Relaxed surfaces of AuPO4 (P4/n)

Miller indices refer to the conventional cell with roughly a = 6.0 Å, c = 4.3 Å. A slab's termination, or an adsorbate's site, needn't be the most stable one. Unless it was free, the lattice is the bulk crystal's, which may come from another functional.

A (001) slab (6 Au, 24 O and 6 P atoms), relaxed in r2SCAN+D4 with the first 12 atoms held:
36
Lattice="6.0501 0 0 0 6.0501 0 0 0 24.943" pbc="T T F"
O 5.048 0.394 11.539
O 4.027 2.631 11.539
O 0.394 4.027 11.539
O 2.631 5.048 11.539
Au 4.538 4.538 11.634
P 4.538 1.513 12.472
P 1.513 4.538 12.472
Au 1.513 1.513 13.309
O 3.419 1.002 13.404
O 5.656 2.023 13.404
O 2.023 3.419 13.404
O 1.002 5.656 13.404
O 5.033 0.396 7.083
O 4.042 2.629 7.083
O 0.396 4.042 7.083
O 2.629 5.033 7.083
Au 4.538 4.538 7.196
P 4.538 1.513 8.026
P 1.513 4.538 8.026
Au 1.513 1.513 8.865
O 3.419 1.008 8.961
O 5.656 2.018 8.961
O 2.018 3.419 8.961
O 1.008 5.656 8.961
O 5.043 0.394 15.982
O 4.033 2.631 15.982
O 0.394 4.033 15.982
O 2.631 5.043 15.982
Au 4.538 4.538 16.078
P 4.538 1.513 16.917
P 1.513 4.538 16.917
Au 1.513 1.513 17.747
O 3.421 1.017 17.86
O 5.654 2.008 17.86
O 2.008 3.421 17.86
O 1.017 5.654 17.86
